Relaxed structures: amorphous SiO2/HfO2 with an oxide layer of 50% Mo and 50% Sr

Each slab has the added oxide between SiO2 below and HfO2 above. Learned potentials melted, quenched and relaxed it. DFT then relaxed only its middle, for up to 12 steps.

A slab (Hf24Mo4O112Si24Sr4), relaxed in r2SCAN:
168
Lattice="10.5 0 0 0 10.5 0 0 0 30" pbc="T T F"
O 3.003 5.303 5.303
O 2.218 7.992 5.337
O 0.328 6.162 5.537
O 0.389 10.054 5.574
Si 1.937 6.441 5.841
O 3.007 0.001 5.866
O 3.948 2.685 5.857
O 8.006 0.011 5.995
Si 4.059 4.326 6.149
O 5.602 4.932 6.083
O 9.13 8.247 6.063
Si 1.809 9.397 6.099
O 8.254 5.712 6.301
Si 9.542 6.713 6.415
Si 9.46 9.825 6.357
Si 3.913 1.186 6.576
O 5.473 0.71 6.732
Si 6.841 5.403 7.081
Si 6.946 0.243 7.238
O 2.064 6.485 7.467
O 3.537 4.511 7.63
O 1.465 8.93 7.662
O 9.767 10.467 7.848
O 6.519 6.773 7.904
O 10.076 6.903 7.941
O 3.166 1.264 8.021
O 7.048 4.171 8.136
O 6.835 9.361 8.108
O 7.665 1.368 8.189
Si 1.074 7.456 8.302
Si 2.5 5.048 8.682
O 1.075 4.381 8.792
Si 9.141 1.09 8.864
Si 6.793 7.977 8.963
O 10.055 2.446 9.099
O 5.273 2.366 9.196
O 3.13 7.925 9.277
Si 4.046 1.316 9.398
Si 6.438 3.509 9.553
O 8.207 7.576 9.739
O 4.481 10.304 9.76
Si 10.408 3.833 9.858
O 0.641 7.279 9.865
O 9.438 5.153 9.955
O 3.069 5.274 10.121
O 5.693 8.085 10.136
Si 9.576 6.759 10.198
Si 4.128 8.745 10.163
O 9.009 0.334 10.25
O 5.58 4.7 10.379
O 3.073 1.889 10.534
O 7.541 2.944 10.511
Si 4.236 4.97 11.226
O 0.451 3.536 11.351
O 0.31 9.517 11.598
O 9.633 7.126 11.805
O 3.827 8.74 11.791
Si 9.501 10.483 11.751
Si 3.372 2.146 12.112
O 3.74 3.757 12.185
O 4.273 6.262 12.206
O 1.725 7.248 12.401
Si 0.341 8.098 12.384
O 9.87 1.416 12.47
Sr 7.062 1.703 12.469
O 8.203 9.924 12.463
Sr 6.938 7.941 12.585
O 4.554 1.234 12.693
Si 0.489 2.57 12.688
Si 3.314 7.524 12.743
O 1.956 1.923 12.83
O 6.126 3.82 13.759
O 10.477 8.563 13.898
O 5.545 9.485 13.893
O 0.293 3.397 14.048
O 3.403 7.488 14.341
O 8.225 7.075 14.376
O 2.893 10.066 14.353
Mo 4.523 0.183 14.607
O 6.392 1.343 14.797
Sr 2.171 5.284 14.874
O 10.092 5.542 14.855
O 3.971 2.209 15.018
Mo 5.332 3.353 15.221
Mo 9.704 7.488 15.231
O 8.749 2.433 15.353
Mo 9.77 3.979 15.723
O 4.422 4.749 15.822
O 1.117 7.216 15.904
Si 7.443 1.65 16.008
Hf 2.469 8.696 16.053
O 4.539 10.275 16.353
O 9.042 8.309 16.513
O 6.514 2.953 16.605
O 8.524 4.691 16.722
O 1.161 9.939 16.653
O 0.643 3.986 16.848
O 7.892 0.432 16.864
O 3.238 8.518 17.905
Sr 4.705 4.994 18.341
O 9.943 1.23 18.486
O 2.517 5.971 18.482
O 6.49 6.522 18.451
O 6.32 9.097 18.531
O 2.771 0.752 18.597
O 6.044 1.073 18.614
O 9.814 6.468 18.552
Hf 0.866 10.274 18.578
O 9.622 9.238 18.696
Hf 4.547 10.101 18.662
Hf 8.031 5.321 18.785
Hf 7.907 10.33 18.817
Hf 0.802 5.08 18.931
O 6.817 3.858 19.266
O 9.5 4.016 19.367
O 1.334 3.346 19.81
O 4.276 3.25 19.805
Hf 2.846 7.417 19.945
O 1.204 8.686 19.919
Hf 6.042 2.299 20.133
Hf 9.94 2.265 20.126
Hf 6.242 7.683 20.081
Hf 9.757 7.792 20.114
Hf 2.804 2.011 20.165
O 4.407 8.752 20.169
O 8.038 1.231 20.444
O 7.954 8.838 20.421
O 4.535 6.267 20.528
O 4.496 0.822 20.626
O 0.979 0.896 20.599
O 0.986 6.197 20.592
O 8.056 6.275 20.571
O 2.763 2.127 22.243
O 6.26 2.128 22.24
O 9.761 2.129 22.24
O 2.763 7.375 22.227
O 6.266 7.378 22.226
O 9.77 7.375 22.224
O 2.766 4.846 22.426
O 6.264 4.849 22.419
O 9.765 4.848 22.424
O 2.764 10.1 22.431
O 6.263 10.102 22.435
O 9.766 10.102 22.428
Hf 1.014 0.716 22.722
Hf 4.513 0.717 22.727
Hf 8.015 0.717 22.724
Hf 1.016 5.963 22.707
Hf 4.515 5.965 22.705
Hf 8.015 5.966 22.705
Hf 2.765 3.381 23.825
Hf 6.264 3.384 23.82
Hf 9.763 3.382 23.822
Hf 2.764 8.624 23.815
Hf 6.265 8.626 23.816
Hf 9.766 8.625 23.812
O 1.01 2.082 24.197
O 4.516 2.086 24.2
O 8.012 2.087 24.196
O 1.015 4.525 24.24
O 4.516 4.53 24.241
O 8.011 4.531 24.239
O 1.014 7.327 24.183
O 4.518 7.332 24.178
O 8.017 7.333 24.178
O 1.014 9.769 24.244
O 4.511 9.773 24.25
O 8.018 9.773 24.245

A slab (Hf24Mo4O112Si24Sr4), relaxed in r2SCAN:
168
Lattice="10.5 0 0 0 10.5 0 0 0 30" pbc="T T F"
O 5.545 3.432 5.35
O 0.218 3.483 5.345
O 7.656 1.917 5.418
O 2.867 2.865 5.383
O 0.972 0.906 5.481
O 0.403 8.743 5.538
O 8.999 10.304 5.538
O 10.279 6.094 5.655
O 8.203 4.44 5.754
Si 1.363 2.436 5.872
Si 7.058 3.302 5.966
Si 9.795 4.607 6.105
O 2.228 7.192 6.068
Si 0.024 10.211 6.06
Si 4.264 2.882 6.229
Si 7.805 0.562 6.283
Si 0.621 7.326 6.279
O 6.435 10.212 6.279
O 4.045 9.175 6.528
O 4.459 1.349 6.758
Si 3.308 7.849 7.077
Si 5.028 10.358 7.061
O 4.31 6.599 7.367
O 1.403 2.57 7.493
O 6.815 3.069 7.537
O 4.238 3.925 7.487
O 10.083 4.404 7.717
O 0.079 10.281 7.697
O 8.265 0.832 7.828
O 2.075 5.135 7.898
O 0.199 7.421 7.863
Si 3.682 5.298 8.12
Si 1.043 3.939 8.293
O 2.537 8.238 8.466
O 5.268 10.115 8.64
Si 9.358 0.05 8.749
Si 6.497 3.196 9.101
Si 1.139 7.758 9.133
O 8.682 9.141 9.158
O 6.473 4.799 9.345
O 5.061 2.518 9.508
O 3.891 5.6 9.693
O 1.148 3.611 9.845
O 9.896 0.873 10.028
O 7.68 6.926 10.091
O 7.514 2.544 10.167
O 1.169 6.478 10.159
O 0.689 8.89 10.22
Si 5.197 9.666 10.188
O 4.505 8.206 10.262
Si 7.942 8.476 10.423
Si 6.985 5.585 10.66
Si 4.354 6.697 10.81
O 6.688 9.423 10.775
O 4.453 0.389 10.977
Si 4.59 2.016 10.966
Si 1.693 3.361 11.337
O 3.217 2.792 11.377
O 5.683 6.099 11.495
Si 10.078 1.179 11.621
O 7.854 4.574 11.568
Si 1.621 6.339 11.713
O 8.957 8.433 11.684
Si 0.017 8.802 11.698
Si 7.526 2.927 11.832
O 3.158 6.742 11.888
O 0.745 2.237 11.97
O 5.786 2.477 12.03
O 1.459 4.783 12.143
O 8.707 1.795 12.184
O 0.101 10.279 12.334
O 0.749 7.543 12.563
O 5.202 8.391 13.178
O 7.367 3.243 13.551
O 5.193 0.888 14.267
Mo 5.705 2.538 14.258
O 4.394 3.636 14.52
O 2.78 7.237 14.451
Mo 4.532 7.731 14.591
O 10.284 1.281 14.76
Hf 0.882 7.716 15.103
O 5.573 6.465 15.23
Sr 8.906 3.488 15.388
O 0.359 5.791 15.42
O 9.758 8.871 15.536
O 1.611 9.621 15.697
O 6.49 2.566 15.887
O 4.472 8.992 15.865
Mo 10.449 0.145 16.033
Sr 5.969 0.322 16.799
O 8.78 0.545 16.905
O 2.086 3.382 16.887
Sr 5.339 4.712 16.908
O 3.466 0.637 17.027
O 1.645 7.448 16.986
Hf 1.375 5.405 17.124
O 0.932 1.022 17.238
O 7.811 4.516 17.284
Hf 2.884 9.098 17.448
Mo 2.786 2.054 17.856
O 3.141 5.533 18.025
Sr 8.172 7.728 18.191
O 4.402 2.711 18.396
O 10.426 5.235 18.364
O 4.612 8.911 18.435
O 9.825 9.355 18.767
Hf 8.738 0.597 18.947
O 9.824 2.456 18.867
O 7.05 10 18.921
Hf 8.36 3.921 19.033
O 7.182 2.088 19.066
O 5.411 5.818 19.093
O 2.068 9.627 19.117
O 2.173 1.778 19.492
O 8.411 5.886 19.692
Hf 3.392 5.809 19.956
O 1.686 7.095 20.035
Hf 5.521 9.223 20.173
Hf 5.567 2.562 20.308
O 1.678 4.402 20.315
Hf 0.082 5.879 20.331
Hf 0.576 9.149 20.29
Hf 0.596 2.654 20.439
O 7.018 7.95 20.424
O 6.979 3.994 20.616
Hf 6.568 6.041 20.615
O 10.028 0.602 20.738
O 4.883 0.663 20.749
O 9.689 4.042 20.905
O 4.32 4.116 20.875
O 4.402 7.476 20.883
O 9.822 7.669 20.921
O 0.45 2.367 22.499
O 5.699 2.366 22.497
O 0.451 5.868 22.5
O 5.701 5.868 22.499
O 0.451 9.366 22.498
O 5.701 9.366 22.499
O 3.172 2.365 22.693
O 8.422 2.364 22.692
O 3.171 5.863 22.694
O 8.423 5.863 22.694
O 3.173 9.362 22.694
O 8.422 9.364 22.694
Hf 4.285 0.614 22.981
Hf 9.536 0.614 22.981
Hf 4.286 4.113 22.982
Hf 9.537 4.113 22.982
Hf 4.287 7.613 22.983
Hf 9.536 7.615 22.983
Hf 1.7 2.362 24.082
Hf 6.949 2.362 24.082
Hf 1.7 5.862 24.085
Hf 6.951 5.862 24.084
Hf 1.701 9.361 24.084
Hf 6.95 9.362 24.082
O 0.404 0.616 24.456
O 2.846 0.612 24.505
O 5.654 0.617 24.455
O 8.096 0.612 24.505
O 0.404 4.116 24.456
O 2.846 4.112 24.508
O 5.655 4.116 24.454
O 8.096 4.112 24.507
O 0.404 7.618 24.458
O 2.845 7.61 24.507
O 5.653 7.616 24.458
O 8.095 7.612 24.506

A slab (Hf24Mo4O112Si24Sr4), relaxed in r2SCAN:
168
Lattice="10.5 0 0 0 10.5 0 0 0 30" pbc="T T F"
O 1.528 5.65 5.303
O 10.086 7.745 5.402
O 4.692 8.739 5.444
O 2.357 2.89 5.504
O 7.409 8.107 5.49
O 2.846 0.21 5.551
O 0.362 1.265 5.578
O 3.949 4.829 5.928
O 2.122 8.178 5.923
Si 0.961 7.053 5.984
O 8.904 10.155 5.972
Si 1.901 1.433 6.066
Si 2.369 4.428 6.058
Si 8.849 8.543 6.123
O 8.444 2.309 6.203
O 6.804 4.389 6.216
Si 3.306 9.261 6.15
Si 5.981 8.136 6.254
Si 9.491 1.085 6.423
Si 5.364 5.053 6.697
O 5.612 6.641 6.737
Si 8.04 3.655 7.027
O 9.398 4.539 7.279
O 1.598 4.3 7.513
O 0.579 6.617 7.501
O 6.166 9.104 7.562
O 1.927 1.31 7.699
O 8.875 8.168 7.697
O 3.611 9.394 7.75
O 9.86 1.13 8.011
Si 0.256 5.11 8.017
O 5.057 4.369 8.128
O 7.438 3.297 8.504
Si 4.966 9.235 8.64
Si 0.757 1.27 8.815
Si 6.076 3.803 9.22
Si 9.016 8.3 9.313
O 4.98 7.871 9.53
O 0.223 5.087 9.609
O 1.224 -0.001 9.705
O 5.188 10.424 9.739
O 0.34 2.534 9.79
O 0.037 8.212 9.834
O 8.422 9.74 9.759
O 6.525 5.112 10.036
O 5.167 2.82 10.098
O 8.308 7.061 10.167
O 2.564 8.053 10.257
Si 1.287 9.041 10.426
Si 10.361 3.873 10.634
Si 7.77 5.685 10.851
Si 4.042 7.792 10.857
Si 8.236 0.142 11.117
O 8.846 4.478 11.097
O 8.034 1.689 11.165
Si 5.384 10.296 11.372
Si 4.552 2.688 11.586
O 4.323 6.369 11.578
O 2.966 2.686 11.703
O 4.455 9.042 11.843
O 6.906 9.867 11.797
O 0.639 3.781 12.02
O 1.304 9.319 12.004
O 5.11 1.231 12.096
O 6.946 6.099 12.249
O 9.41 10.178 12.159
O 5.291 3.937 12.41
Si 5.37 5.582 12.547
Si 1.696 2.772 12.79
O 0.951 1.299 12.852
Si 0.389 10.289 12.937
Sr 7.639 2.498 13.443
Sr 8.454 8.207 13.401
O 4.931 5.988 14.049
O 9.791 6.305 14
O 2.171 3.308 14.182
O 0.138 9.555 14.312
O 9.76 3.379 14.583
O 7.47 4.765 14.673
O 7.659 0.511 14.921
O 4.318 0.65 14.91
Mo 9.181 4.99 15.015
O 4.705 3.568 15.659
O 3.795 8.535 15.704
Mo 4.633 5.264 15.761
O 8.105 8.443 15.779
Mo 4.181 10.12 16.269
Sr 2.273 2.823 16.388
Sr 0.962 8.642 16.357
Mo 7.934 10.048 16.408
O 3.027 5.571 16.481
O 9.606 5.451 16.713
O 9.646 0.121 16.811
O 5.861 5.796 16.821
O 6.029 10.372 16.842
O 2.55 0.263 16.864
O 7.862 9.655 18.396
O 0.962 4.383 18.501
O 0.897 6.958 18.514
O 4.268 9.651 18.489
O 4.339 1.639 18.624
O 0.894 1.677 18.622
O 4.344 4.39 18.573
O 7.83 4.395 18.602
O 0.863 9.64 18.631
O 7.835 1.583 18.666
O 4.338 6.898 18.726
O 7.876 6.886 18.665
Hf 9.59 5.57 18.814
Hf 2.635 5.618 18.91
Hf 6.126 5.605 18.948
Hf 2.569 0.338 19.025
Hf 6.073 0.391 18.962
Hf 9.655 0.393 18.957
Hf 4.359 3.044 20.132
Hf 7.862 3.044 20.128
Hf 0.884 3.065 20.131
Hf 0.843 8.215 20.135
Hf 7.867 8.233 20.117
Hf 4.348 8.263 20.137
O 9.64 4.163 20.309
O 6.114 9.403 20.285
O 9.559 9.416 20.332
O 2.623 4.184 20.397
O 6.099 4.157 20.406
O 2.614 9.383 20.432
O 9.65 6.871 20.541
O 6.09 1.642 20.59
O 2.605 1.653 20.605
O 9.634 1.653 20.575
O 2.552 6.868 20.577
O 6.128 6.891 20.596
O 0.858 2.786 22.265
O 4.358 2.784 22.267
O 7.861 2.787 22.266
O 0.861 8.034 22.265
O 4.359 8.035 22.262
O 7.859 8.037 22.264
O 0.865 0.259 22.463
O 4.362 0.258 22.462
O 7.861 0.26 22.461
O 0.863 5.508 22.461
O 4.361 5.508 22.462
O 7.861 5.51 22.46
Hf 9.613 1.373 22.749
Hf 2.612 6.623 22.749
Hf 6.111 6.623 22.748
Hf 9.612 6.623 22.747
Hf 2.614 1.373 22.752
Hf 6.112 1.373 22.751
Hf 0.862 4.036 23.85
Hf 7.862 4.038 23.85
Hf 0.863 9.286 23.849
Hf 4.361 9.285 23.849
Hf 7.86 9.287 23.849
Hf 4.362 4.038 23.851
O 2.61 2.745 24.221
O 6.111 2.745 24.221
O 9.612 2.741 24.222
O 2.614 7.994 24.219
O 6.11 7.993 24.219
O 9.61 7.991 24.219
O 2.612 5.186 24.279
O 6.112 5.185 24.276
O 9.612 5.182 24.272
O 2.612 10.435 24.281
O 6.111 10.434 24.277
O 9.612 10.431 24.272

A slab (Hf24Mo4O112Si24Sr4), relaxed in r2SCAN:
168
Lattice="10.5 0 0 0 10.5 0 0 0 30" pbc="T T F"
O 2.196 9.582 5.213
O 3.457 1.497 5.353
O 4.907 9.695 5.372
O 2.229 6.995 5.498
O 3.56 4.339 5.596
O 10.252 8.343 5.729
Si 3.481 10.419 5.784
Si 1.383 8.343 5.932
O 7.583 8.795 5.984
Si 3.714 2.834 6.282
Si 2.72 5.62 6.262
Si 6.082 9.27 6.448
O 10.402 2.577 6.493
O 9.355 0.16 6.569
O 1.267 4.969 6.583
Si 9.071 9.065 6.64
O 5.261 2.635 6.803
O 6.335 0.138 7.264
Si 9.438 1.567 7.349
Si 0.986 3.529 7.257
O 5.471 8.047 7.312
O 2.467 2.821 7.379
O 3.37 10.364 7.424
O 7.912 2.169 7.502
O 3.667 6.087 7.509
O 1.453 8.596 7.538
Si 6.341 1.71 7.619
O 9.073 8.654 8.228
Si 4.519 7.212 8.321
Si 2.511 9.425 8.442
O 0.241 3.894 8.63
O 10.253 1.353 8.743
O 9.43 6.233 8.969
O 3.45 8.221 9.032
O 6.062 1.87 9.214
O 5.276 6.559 9.547
Si 9.01 7.667 9.476
O 1.717 10.276 9.623
Si 10.425 5.095 9.66
Si 0.47 0.795 10.025
O 7.553 7.508 10.093
O 1.325 5.711 10.254
O 10.04 8.078 10.638
Si 5.38 1.977 10.692
O 4.671 3.472 10.735
Si 6.253 6.88 10.781
O 1.016 2.019 10.946
O 9.789 4.216 10.892
O 9.855 0.087 10.954
O 4.382 0.808 10.985
O 6.244 5.478 11.568
Si 0.234 3.221 11.794
Si 1.937 5.582 11.784
Si 9.814 9.203 11.773
Si 4.881 4.607 11.856
O 3.564 5.564 11.856
O 5.911 8.003 11.906
O 6.49 2.104 11.964
Sr 2.692 0.104 12.322
O 1.417 4.154 12.383
O 8.419 8.892 12.502
O 1.361 6.8 12.65
O 0.541 9.204 12.815
O 9.815 2.51 12.883
Si 6.903 8.67 12.998
O 5.197 3.922 13.309
O 6.291 10.098 13.362
Si 6.282 2.711 13.457
O 1.826 1.694 14.018
O 7.665 3.181 14.183
Mo 0.723 7.771 14.21
Si 9.148 2.487 14.358
O 6.952 7.825 14.393
O 3.829 10.063 14.401
Si 5.322 0.059 14.555
O 5.601 1.685 14.585
O 10.093 6.557 14.707
O 8.859 0.927 14.799
O 2.218 7.531 15.031
O 10.159 3.135 15.449
O 0.102 9.141 15.362
O 2.195 4.034 15.511
Mo 1.823 2.337 15.618
O 5.911 10.006 16.034
O 3.324 1.644 16.3
Hf 6.879 8.222 16.278
Hf 9.556 0.123 16.404
Sr 2.52 9.54 16.445
O 0.801 0.893 16.619
O 5.45 4.334 16.551
Sr 0.429 5.285 16.612
O 7.53 6.153 16.774
Sr 5.557 1.862 17.211
O 8.504 8.879 17.243
O 5.485 7.354 17.463
O 8.375 1.515 17.649
O 1.297 7.512 17.609
Mo 6.176 5.398 17.655
O 1.452 3.061 17.856
O 2.792 0.806 18.774
O 6.994 4.079 18.826
O 9.944 4.423 18.874
O 4.791 5.646 18.987
Hf 8.777 2.746 19.106
O 10.367 9.543 19.139
O 6.729 9.261 19.213
Mo 2.026 2.348 19.326
Hf 8.633 8.332 19.287
O 3.423 8.7 19.3
O 3.497 3.373 19.448
Hf 1.389 7.927 19.416
O 0.069 1.946 19.635
O 7.231 6.745 19.598
Hf 5.252 7.757 19.597
O 10.013 7.01 20.003
O 5.108 0.996 20.186
O 1.941 6.175 20.238
O 8.334 1.318 20.535
Hf 0.016 5.143 20.598
Hf 3.429 10.37 20.614
Hf 6.746 0.089 20.744
Hf 3.55 4.998 20.685
Hf 10.448 0.241 20.756
Hf 6.718 5.112 20.76
O 1.856 1.187 21.015
O 1.616 3.856 21.088
O 8.605 4.188 21.113
O 8.623 9.261 21.116
O 5.243 3.866 21.241
O 5.071 6.471 21.173
O 5.134 9.148 21.223
O 1.557 9.219 21.16
O 3.386 5.094 22.829
O 6.889 5.096 22.828
O 10.387 5.096 22.828
O 3.384 10.343 22.809
O 6.886 10.343 22.812
O 10.387 10.344 22.81
O 3.391 2.57 23.018
O 6.89 2.572 23.02
O 10.389 2.572 23.019
O 3.389 7.818 23.012
O 6.888 7.817 23.011
O 10.387 7.817 23.011
Hf 1.64 3.686 23.314
Hf 5.139 3.686 23.315
Hf 8.639 3.688 23.314
Hf 1.638 8.935 23.294
Hf 5.139 8.934 23.294
Hf 8.639 8.933 23.294
Hf 3.389 1.096 24.397
Hf 6.89 1.097 24.399
Hf 10.389 1.097 24.397
Hf 3.388 6.355 24.408
Hf 6.888 6.354 24.409
Hf 10.388 6.354 24.407
O 1.64 2.248 24.834
O 5.141 2.247 24.837
O 8.639 2.246 24.836
O 1.636 5.062 24.783
O 5.138 5.062 24.783
O 8.637 5.062 24.783
O 1.637 7.503 24.828
O 5.138 7.504 24.83
O 8.638 7.503 24.829
O 1.639 10.309 24.763
O 5.137 10.309 24.761
O 8.641 10.307 24.762

A slab (Hf24Mo4O112Si24Sr4), relaxed in r2SCAN:
168
Lattice="10.5 0 0 0 10.5 0 0 0 30" pbc="T T F"
O 2.8 1.732 5.216
O 3.78 4.45 5.31
O 2.109 9.531 5.449
O 5.702 6.305 5.565
O 2.849 6.98 5.641
Si 3.501 2.99 5.999
Si 4.111 5.93 5.96
O 8.087 7.658 6.035
Si 2.239 0.499 6.147
O 0.204 7.961 6.347
Si 1.842 8.138 6.29
O 8.111 5.045 6.437
Si 7.133 6.383 6.437
O 4.866 2.257 6.489
O 0.777 1.049 6.574
O 9.102 10.183 6.552
Si 9.228 8.556 6.804
O 8.94 2.442 6.862
Si 9.775 1.052 7.161
O 2.535 3.349 7.263
O 3.264 0.193 7.428
Si 8.142 3.76 7.463
O 4.159 5.885 7.584
O 6.579 3.515 7.74
O 2.259 8.384 7.859
Si 5.511 2.351 7.963
O 6.653 6.576 7.979
O 4.837 8.443 7.993
Si 3.508 9.333 8.322
Si 5.133 6.892 8.428
O 8.918 8.432 8.395
O 6.283 1.079 8.609
O 9.939 0.973 8.781
Si 2.794 3.078 8.832
O 4.367 2.756 9.032
O 8.663 4.085 8.973
O 1.891 1.738 9.257
Si 9.248 9.192 9.84
Si 0.607 0.977 9.892
O 3.317 9.51 9.869
O 4.772 6.654 9.98
Si 6.953 0.93 10.125
O 2.576 4.09 10.078
O 8.035 10.222 10.132
O 0.308 9.821 10.162
Si 7.807 3.944 10.349
O 6.298 4.574 10.415
O 7.64 2.341 10.562
Sr 2.044 7.651 10.712
O 9.227 8.025 10.984
Si 5.387 5.685 11.145
O 0.218 1.842 11.202
O 5.888 0.581 11.282
O 8.619 4.796 11.418
O 0.724 5.757 11.374
Si 3.21 3.75 11.569
O 4.335 2.597 11.653
O 4.073 5.099 11.935
O 6.289 6.579 12.112
Si 9.995 5.228 12.176
Si 4.848 1.23 12.326
Si 0.583 2.547 12.632
O 2.08 3.191 12.578
Si 9.229 8.031 12.615
O 3.592 0.279 12.69
O 10.188 3.829 13.047
O 5.267 8.88 12.972
O 10.324 9.147 13.073
O 9.472 6.499 13.173
O 2.841 7.739 13.151
O 7.802 8.487 13.201
Si 6.349 7.725 13.264
O 0.336 1.324 13.675
O 5.551 1.569 13.793
Mo 3.548 9.201 13.782
Si 0.4 10.265 14.113
O 1.914 9.909 14.45
O 6.211 7.041 14.694
O 4.408 3.862 15.315
Mo 5.606 2.61 15.37
O 7.137 3.411 15.403
Sr 8.099 5.668 15.43
O 4.182 8.902 15.369
O 10.061 10.073 15.504
Sr 3.884 6.281 15.808
O 10.29 4.742 15.918
Sr 6.614 8.807 16.566
O 5.451 1.694 16.86
O 8.582 7.27 17.097
Mo 10.413 0.173 17.242
O 1.532 0.828 17.18
O 9.036 1.292 17.299
O 1.74 6.227 17.289
O 5.337 7.044 17.333
Mo 0.573 4.774 17.443
O 1.679 3.424 17.457
O 10.366 9.24 18.297
O 9.881 3.855 18.627
O 3.681 0.593 19.022
O 3.744 3.1 19.002
O 7.013 3.18 18.996
O 0.06 6.15 19.044
Hf 8.597 7.198 19.033
O 3.543 8.341 19.019
O 6.96 8.474 18.955
O 7.073 0.648 19.085
Hf 2.105 1.898 19.082
O 3.595 5.799 19.14
O 7.064 5.896 19.126
O 0.093 1.094 19.215
Hf 5.379 1.921 19.349
Hf 8.648 2.023 19.328
Hf 2.01 7.049 19.292
Hf 5.296 7.146 19.278
O 1.642 3.459 20.378
O 1.588 8.683 20.504
O 8.949 8.712 20.489
Hf 3.557 9.752 20.531
Hf 3.586 4.441 20.585
Hf 7.039 4.539 20.596
Hf 10.423 4.661 20.596
Hf 7.056 9.764 20.561
Hf 0.039 9.978 20.576
O 5.301 8.662 20.805
O 5.339 3.334 20.872
O 8.831 3.374 20.861
O 1.91 0.716 20.955
O 5.321 0.673 21.009
O 8.771 0.711 21.012
O 1.806 5.934 21.013
O 5.307 5.86 21.031
O 8.81 5.946 21.006
O 0.059 4.781 22.682
O 3.56 4.78 22.679
O 7.06 4.779 22.681
O 0.058 10.031 22.679
O 3.56 10.029 22.68
O 7.059 10.03 22.68
O 0.06 2.058 22.876
O 3.56 2.056 22.875
O 7.06 2.057 22.877
O 0.061 7.309 22.873
O 3.56 7.307 22.877
O 7.061 7.306 22.877
Hf 1.809 0.945 23.161
Hf 5.31 0.944 23.164
Hf 8.809 0.945 23.164
Hf 1.809 6.195 23.164
Hf 5.31 6.194 23.164
Hf 8.81 6.194 23.164
Hf 0.06 3.53 24.265
Hf 3.56 3.53 24.263
Hf 7.06 3.531 24.265
Hf 0.06 8.779 24.262
Hf 3.56 8.78 24.264
Hf 7.061 8.779 24.264
O 1.813 4.825 24.637
O 5.306 4.825 24.637
O 8.807 4.826 24.639
O 1.808 10.075 24.635
O 5.309 10.074 24.637
O 8.809 10.075 24.637
O 1.809 2.384 24.687
O 5.31 2.384 24.688
O 8.81 2.386 24.689
O 1.809 7.634 24.689
O 5.311 7.634 24.689
O 8.812 7.634 24.689
